Relaxed crystal structures

PbSe (I4/m), relaxed in r2SCAN+rVV10:
{"group": "I4/m", "cell": {"a": 11.122, "c": 4.327}, "sites": [["Pb", "8h", 0.2118, 0.0892, 0], ["Se", "8h", 0.0863, 0.2658, 0.5]]}

PbSe (P63/mmc), relaxed in r2SCAN+rVV10:
{"group": "P6_3/mmc", "cell": {"a": 5.149, "c": 6.163}, "sites": [["Pb", "2c", "1/3", "2/3", 0.25], ["Se", "2d", "1/3", "2/3", 0.75]]}

PbSe (P4/nmm), relaxed in r2SCAN:
{"group": "P4/nmm", "origin": 1, "cell": {"a": 5.307, "c": 4.194}, "sites": [["Pb", "2c", 0, 0.5, 0.3179], ["Se", "2a", 0, 0, 0]]}

PbSe (I4/m), relaxed in r2SCAN:
{"group": "I4/m", "cell": {"a": 9.43, "c": 6.194}, "sites": [["Pb", "8h", 0.3036, 0.0847, 0], ["Se", "8h", 0.3002, 0.0781, 0.5]]}

PbSe (I4/m), relaxed in r2SCAN+rVV10:
{"group": "I4/m", "cell": {"a": 9.12, "c": 6.151}, "sites": [["Pb", "8h", 0.2928, 0.0777, 0], ["Se", "8h", 0.2921, 0.0719, 0.5]]}

PbSe (R3c), relaxed in r2SCAN+rVV10:
{"group": "R3c", "cell": {"a": 12.745, "c": 8.065}, "sites": [["Pb", "18b", 0.2589, 0.0662, 0.0536], ["Se", "18b", 0.182, 0.2374, 0.9311]]}

PbSe (R3), relaxed in r2SCAN+rVV10:
{"group": "R3", "cell": {"a": 15.403, "c": 10.498}, "sites": [["Pb", "3a", 0, 0, 0], ["Pb", "9b", 0.358, 0.2577, 0.3565], ["Pb", "9b", 0.7198, 0.5082, 0.6893], ["Pb", "9b", 0.5186, 0.7966, 0.3717], ["Se", "3a", 0, 0, 0.5074], ["Se", "9b", 0.1726, 0.1282, 0.2064], ["Se", "9b", 0.905, 0.6499, 0.8723], ["Se", "9b", 0.0628, 0.1796, 0.842]]}
